Relaxed structures from a DFT study of interstitial H near the interface of Al2O3 on Si(001)

They can include metastable forms and reference structures, such as a clean host or a free molecule. Learned potentials proposed many of the starting structures, and made any amorphous part.

A periodic cell (Al108H9O186Si208, net moment 1 μB), relaxed in HSE06:
511
Lattice="10.8885 10.8885 0 -10.8885 10.8885 0 0.0498 0.3116 31.9149" pbc="T T T"
O 1.444 4.231 0.089
O -6.847 7.1 0.107
O 4.026 7.107 0.138
O 1.426 15.128 0.078
Si 8.149 13.35 0.155
H -2.52 3.927 0.255
Si -5.797 5.909 0.528
Si 5.104 5.939 0.538
Si -4.879 10.423 0.507
Si 5.982 10.435 0.499
Si 0.219 16.186 0.536
Si 0.242 5.28 0.565
Si -2.52 13.48 0.557
Si -0.237 0.527 0.681
Si 2.558 3.184 0.729
Si -7.854 8.247 0.715
Si 3.033 8.26 0.748
Si -3.147 8.77 0.668
Si 7.728 8.797 0.662
Si -0.201 11.348 0.695
Si 2.542 14.08 0.722
Si -4.081 6.963 1.836
Si 1.381 6.965 1.825
Si 6.799 6.998 1.847
Si -4.013 12.228 1.844
Si 6.866 12.287 1.796
Si 1.371 17.858 1.808
Si -1.396 9.715 1.908
Si 9.488 9.749 1.882
Si -1.336 15.069 1.891
Si 1.419 1.567 1.992
Si 4.116 4.349 1.986
Si -6.578 9.667 2.002
Si 4.308 9.685 2.02
Si 1.418 12.446 1.985
Si 4.084 15.248 1.995
Si -1.123 4.283 2.166
Si 5.52 13.761 3.148
Si -2.681 5.634 3.23
Si 0.039 8.327 3.192
Si -8.041 11.046 3.239
Si -5.361 13.736 3.159
Si -2.69 16.503 3.174
Si 0.035 19.238 3.168
Si 2.72 5.666 3.325
Si 2.843 11.057 3.252
Si 8.212 11.095 3.325
Si -0.002 13.761 3.338
Si 2.694 16.568 3.324
Si -5.338 8.262 3.376
Si 5.549 8.289 3.389
Si -2.681 11.04 3.366
Si 0.104 2.848 3.465
Si -4.031 4.231 4.563
Si -1.323 6.998 4.605
Si -9.464 9.686 4.559
Si 1.424 9.686 4.566
Si -6.723 12.437 4.603
Si 4.166 12.449 4.598
Si -4.027 15.119 4.552
Si -1.328 17.876 4.557
Si -1.32 1.512 4.723
Si 1.455 4.272 4.727
Si -6.781 6.97 4.682
Si 4.116 6.973 4.685
Si -4.004 9.648 4.712
Si 6.894 9.691 4.689
Si -1.323 12.405 4.699
Si 1.377 15.153 4.653
Si 0.083 0.131 5.985
Si -2.691 2.913 6.003
Si 2.826 2.885 6.02
Si -5.393 5.577 5.964
Si 0.036 5.636 5.997
Si 5.505 5.576 5.961
Si -2.634 8.318 6.046
Si 8.255 8.322 6.005
Si -8.134 8.353 5.991
Si 2.757 8.351 5.994
Si 0.08 11.03 5.976
Si -5.392 11.059 5.993
Si 5.497 11.073 5.992
Si -2.692 13.799 5.993
Si 2.779 13.785 5.969
Si 0.021 16.528 5.976
Si 1.429 1.513 7.343
Si -4.033 6.94 7.344
Si 6.862 6.95 7.328
Si -6.767 9.702 7.349
Si 4.125 9.705 7.345
Si 1.426 12.406 7.333
Si 4.139 15.131 7.333
Si -1.322 15.157 7.344
Si 1.404 17.87 7.345
Si 4.174 4.244 7.36
Si -1.317 4.265 7.354
Si 1.411 6.986 7.359
Si -1.268 9.696 7.363
Si -4.031 12.422 7.359
Si 6.855 12.425 7.364
Si -1.268 20.567 7.354
Si 0.048 2.877 8.693
Si -2.67 5.609 8.723
Si 2.795 5.607 8.693
Si -5.395 8.324 8.691
Si 0.068 8.345 8.727
Si 5.498 8.325 8.686
Si -8.121 11.043 8.721
Si 2.767 11.048 8.713
Si -2.642 11.058 8.703
Si 8.248 11.05 8.695
Si -5.382 13.784 8.724
Si 0.046 13.77 8.687
Si 5.485 13.788 8.707
Si -2.669 16.504 8.716
Si 2.786 16.497 8.687
Si 0.068 19.225 8.724
Si 1.419 4.243 10.033
Si -4.008 9.682 10.04
Si 6.882 9.681 10.039
Si -6.753 12.412 10.045
Si 4.131 12.413 10.042
Si 1.416 15.133 10.032
Si -1.303 1.52 10.088
Si -4.029 4.244 10.069
Si -6.742 6.956 10.067
Si -1.31 6.998 10.058
Si 4.152 6.959 10.068
Si -9.479 9.689 10.099
Si 1.411 9.695 10.099
Si -1.302 12.416 10.09
Si -4.017 15.136 10.076
Si -1.309 17.883 10.058
Si -2.698 2.873 11.439
Si 2.757 2.86 11.393
Si -5.342 5.626 11.441
Si 0.06 5.627 11.369
Si -8.112 8.307 11.425
Si -2.666 8.335 11.444
Si 2.778 8.31 11.423
Si 8.225 8.335 11.443
Si -5.352 11.077 11.369
Si 5.536 11.078 11.364
Si -2.692 13.765 11.447
Si 2.756 13.751 11.391
Si -5.34 16.514 11.444
Si 0.059 16.514 11.372
Si 0.043 0.153 11.477
Si 0.043 11.045 11.477
Si -1.333 4.304 12.702
Si -6.689 9.697 12.674
Si 4.199 9.7 12.672
Si -6.715 15.08 12.693
Si 4.175 15.081 12.691
Si -1.331 15.194 12.708
Si 1.417 1.529 12.814
Si 1.395 6.947 12.78
Si -1.355 9.698 12.85
Si 9.536 9.697 12.85
Si -4.045 12.388 12.833
Si 1.415 12.421 12.813
Si 6.843 12.388 12.831
Si 1.396 17.834 12.781
Si -3.974 6.976 12.853
Si -3.973 17.865 12.854
Si 2.834 5.53 14.009
Si 2.837 16.42 14.007
Si -0.036 2.954 14.056
Si -5.351 8.43 14.105
Si 5.539 8.432 14.103
Si -8.016 10.999 14.062
Si 2.873 11.005 14.059
Si -0.038 13.842 14.059
Si -2.596 5.582 14.223
Si 0 8.287 14.161
Si -5.427 13.766 14.166
Si 5.463 13.769 14.165
Si -2.598 16.47 14.225
Si 0.003 19.176 14.162
Si -2.729 11.049 14.272
Si 8.163 11.052 14.269
Si -6.723 6.976 15.264
Si 4.165 6.976 15.259
Si 1.453 4.198 15.36
Si -9.431 9.674 15.361
Si 1.455 9.677 15.353
Si 1.455 15.088 15.354
Si -1.379 1.666 15.514
Si -1.383 12.554 15.516
Si -4.04 15.095 15.526
Si 6.854 15.096 15.527
Si -6.776 12.375 15.553
Si 4.111 12.382 15.551
Si -1.277 6.952 15.679
Si -4.107 9.694 15.71
Si 6.783 9.7 15.704
Si -1.277 17.842 15.675
Si -10.411 11.498 16.394
Si 0.476 11.498 16.39
Si -5.176 5.912 16.642
Si 5.711 5.915 16.64
Si 2.683 8.14 16.609
Si -8.722 13.18 16.561
Si 2.16 13.184 16.557
Si 2.684 19.023 16.621
Si 0.527 16.697 16.75
Si 0.529 5.811 16.758
Si -2.9 8.113 17.025
Si -2.929 13.62 17.038
Si 7.972 13.626 17.04
Si -2.9 19.006 17.014
O 1.579 7.025 17.139
Si -5.283 11.326 17.086
Si 5.61 11.337 17.074
O 1.578 17.906 17.152
O -4.024 6.923 17.281
O -4.026 17.82 17.267
O -3.914 12.274 17.501
O 6.981 12.283 17.497
H 0.163 0.319 17.822
H 4.941 5.36 17.769
O -7.293 8.712 17.808
O 3.589 8.721 17.796
H 0.167 11.211 17.822
H 4.935 16.24 17.762
O 2.184 2.36 18.223
O 0.447 5.053 18.209
O 2.155 13.252 18.219
O 0.435 15.928 18.193
O -2.357 8.763 18.392
O 8.531 8.763 18.384
O -2.588 3.349 18.471
O -2.61 14.236 18.468
O -5.68 11.262 18.721
O 5.205 11.279 18.705
Al 1.064 3.627 19.248
Al 1.054 14.512 19.248
O -9.402 10.035 19.288
O 1.481 10.03 19.291
Al -9.268 11.743 19.281
Al 1.603 11.738 19.275
Al 3.72 8.263 19.45
Al -3.856 11.775 19.401
Al 7.033 11.784 19.394
Al -7.153 8.263 19.465
O 2.498 4.662 19.614
O -5.454 7.607 19.629
O 5.416 7.6 19.617
O -2.101 11.497 19.607
O 8.789 11.497 19.601
O 2.49 15.558 19.598
O 0.353 2.049 19.686
O 0.349 12.933 19.718
Al 1.154 16.938 19.731
Al 1.156 6.042 19.763
O -5.483 15.574 19.83
O 5.41 15.6 19.817
O -2.986 16.499 19.845
O -2.961 5.607 19.872
Al -2.236 9.633 19.935
Al 8.646 9.638 19.923
O 2.241 7.47 19.998
O 2.242 18.363 19.995
Al -3.237 3.771 20.145
Al -4.621 6.15 20.059
O -0.199 7.202 20.111
Al -3.269 14.66 20.135
Al -4.646 17.031 20.051
O -0.206 18.094 20.072
O -3.973 10.163 20.307
O 6.905 10.169 20.286
O -4.314 13.175 20.31
O 6.59 13.189 20.303
Al 0.854 19.665 20.348
Al 0.851 8.778 20.362
Al -6.426 11.1 20.413
Al 4.447 11.104 20.381
O -7.977 11.937 20.496
O 2.906 11.948 20.472
Al -1.047 1.592 20.628
Al 3.901 4.41 20.592
O 0.271 4.668 20.575
Al -1.064 12.482 20.647
Al 3.904 15.323 20.566
O 0.263 15.573 20.556
Al -1.765 6.627 20.723
O -6.593 9.406 20.696
O 4.284 9.414 20.667
Al -1.786 17.531 20.669
O -0.719 9.636 20.82
O -0.724 20.502 20.807
Al 6.016 8.731 20.945
Al -4.852 8.722 20.97
O -2.81 8.104 21.09
O -1.832 14.021 21.144
O -2.827 18.998 21.066
O -1.813 3.118 21.164
O -6.751 13.905 21.644
O 4.147 13.927 21.604
O -4.761 6.594 21.807
O 6.108 6.584 21.797
O -5.64 11.606 21.929
O 5.223 11.621 21.896
O -0.268 0.912 22.038
O 3.408 5.475 22.021
Al 2.842 12.791 22.03
Al 5.855 13.382 22.05
O -3.961 14.933 22.049
O 3.416 16.388 22
Al -0.451 4.416 22.146
O 1.371 9.181 22.116
O -0.327 11.819 22.101
Al -8.074 12.775 22.057
Al -5.028 13.373 22.067
O 6.937 14.93 22.057
Al -0.477 15.376 22.117
O 1.377 20.072 22.112
O -1.8 5.674 22.243
O -1.824 16.603 22.204
O 1.55 14.011 22.339
O 1.534 3.095 22.387
Al -0.242 10.015 22.539
Al -0.237 20.907 22.511
O -4.644 9.131 22.74
O 6.195 9.128 22.713
Al 4.655 6.451 22.759
Al 4.668 17.342 22.759
Al -2.689 8.431 22.902
Al 8.193 8.43 22.871
Al -4.193 10.925 22.928
Al 6.646 10.921 22.905
O 7.351 12.547 22.907
O -3.505 12.553 22.906
Al -2.555 14.011 22.949
Al -2.563 3.101 22.971
Al 2.175 4.622 22.989
Al 2.165 15.547 22.95
O 0.716 16.516 23.024
Al -3.662 5.557 23.108
O 0.72 5.577 23.06
Al -3.674 16.456 23.087
O -0.901 8.267 23.168
O 8.324 10.198 23.242
O -0.904 19.191 23.184
O 3.967 7.944 23.259
O -6.888 7.957 23.258
O -2.51 10.202 23.292
O -8.716 11.752 23.322
O 2.152 11.796 23.286
O -0.817 3.142 23.439
Al 2.402 8.727 23.419
Al -8.449 8.755 23.405
Al 0.471 12.793 23.431
O -0.804 14.113 23.399
Al 0.431 1.782 23.508
Al 0.005 6.964 23.943
O 5.242 13.588 23.947
Al 0.017 17.885 23.947
O -3.248 18.029 23.945
O -3.235 7.129 23.976
O -5.584 13.608 23.976
O -5.404 16.444 23.994
O 5.482 16.427 23.99
O -0.145 21.686 24.235
O -2.926 4.33 24.311
Al -5.895 9.165 24.283
Al 4.948 9.163 24.264
O -0.055 10.688 24.285
O -2.924 15.237 24.291
O 2.954 15.024 24.415
O 2.988 4.129 24.456
O -5.141 10.813 24.504
O 5.684 10.809 24.47
O 1.454 7.799 24.589
O 1.473 18.72 24.573
O -7.672 9.744 24.712
O 3.153 9.747 24.698
Al -6.131 15.078 24.713
Al 4.719 15.065 24.686
Al 9.133 10.428 24.813
Al -1.694 10.424 24.871
Al 2.015 11.288 25.033
Al -8.726 11.309 25.078
Al -5.793 12.297 25.093
Al 4.978 12.272 25.052
O 0.979 12.959 25.231
O 1.058 2.029 25.292
O -0.624 17.029 25.349
O -0.631 6.146 25.36
Al -2.008 5.048 25.592
Al 7.383 7.666 25.633
O 5.695 8.283 25.633
O 3.353 12.428 25.65
Al -2.015 15.946 25.581
Al -3.484 7.652 25.671
O -5.173 8.272 25.653
O -2.312 9.002 25.727
O 8.562 9 25.688
O -7.427 12.439 25.675
Al 2.285 14.013 25.819
Al 2.345 3.116 25.855
O 8.515 11.43 26.14
Al 1.969 8.417 26.215
O -2.31 11.447 26.204
Al 2.007 19.305 26.201
O -9.428 10.201 26.438
O -3.165 16.98 26.431
O -3.151 6.069 26.468
O 1.416 10.195 26.47
O 5.789 12.833 26.528
O -6.37 15.216 26.489
O 4.461 15.198 26.456
O 1.868 4.866 26.641
O -5 12.874 26.576
O 1.832 15.762 26.578
O -0.958 4.218 26.775
O 3.455 7.426 26.759
O -1.029 15.101 26.807
O 3.471 18.298 26.756
Al 0.282 5.721 26.919
Al 0.27 16.623 26.917
Al 3.435 5.694 27.075
Al 7.307 12.224 27.085
Al 3.387 16.562 27.05
O 0.77 7.495 27.207
Al -3.517 12.222 27.186
O 0.8 18.396 27.184
Al 8.222 9.753 27.334
Al -5.694 8.09 27.428
Al 5.187 8.111 27.411
Al -2.659 9.719 27.378
Al 4.675 13.711 27.643
O -3.647 8.255 27.678
O 7.241 8.284 27.662
Al -10.463 10.838 27.739
O -8.107 13.744 27.713
Al -6.137 13.736 27.693
O 2.712 13.735 27.705
Al 0.397 10.823 27.784
Al -1.206 2.95 27.916
O 7.959 13.588 27.914
O -0.953 20.607 27.921
O -0.964 9.689 27.999
Al -1.216 13.855 27.992
O 5.647 6.529 28.243
Al -3.29 6.552 28.198
O -3.831 10.858 28.226
O 7.049 10.899 28.199
O -2.922 13.512 28.177
Al -3.273 17.472 28.154
O -0.269 1.502 28.293
O -5.234 6.523 28.281
O -0.272 12.394 28.337
O -6.195 9.406 28.388
O 4.693 9.426 28.367
Al -0.266 8.093 28.528
O -1.456 17.774 28.527
Al -0.257 19.024 28.471
O -1.5 6.872 28.622
O 0.484 5.224 28.699
O 0.501 16.106 28.677
Al 1.903 4.206 28.767
O 3.334 5.262 28.843
O -6.446 12.228 28.799
O 4.409 12.228 28.783
Al 1.894 15.065 28.807
O 3.313 16.136 28.825
O -9.094 10.954 28.949
O 5.573 14.647 28.87
O 1.783 10.922 28.965
Al -8.176 12.435 28.956
Al 2.684 12.411 28.952
O -5.27 14.657 28.968
Al -5.429 10.732 29.135
Al 5.454 10.75 29.124
O -2.97 5.151 29.312
Al 7.261 14.419 29.341
O -2.926 16.108 29.277
Al 5.014 5.393 29.421
Al 4.996 16.246 29.41
Al -3.583 14.515 29.532
O -1.044 3.47 29.618
Al -1.106 5.362 29.645
Al -1.078 16.294 29.615
O -0.995 14.392 29.677
O 1.631 2.725 29.835
O 0.557 8.57 29.913
O 1.64 13.588 29.874
O 0.53 19.522 29.87
Al -0.037 2.085 30.129
Al -0.036 12.965 30.179
Al 1.385 9.932 30.409
Al -9.512 9.97 30.397
O 7.397 13.395 30.707
O 5.647 10.835 30.853
O -5.17 10.893 30.852
O 0.385 11.327 31.049
O -10.502 11.374 31.046
O 5.483 16.388 31.044
O -5.367 16.475 31.036
O -0.637 5.912 31.222
H -2.662 8.713 31.204
H 8.207 8.73 31.199
O -3.347 14.064 31.163
O -0.6 16.891 31.168
O -8.299 9.611 31.517
O 2.588 9.621 31.55
H -7.509 13.732 31.551
H 3.392 13.764 31.552
O -1.125 2.07 31.863
O -1.097 12.895 31.898
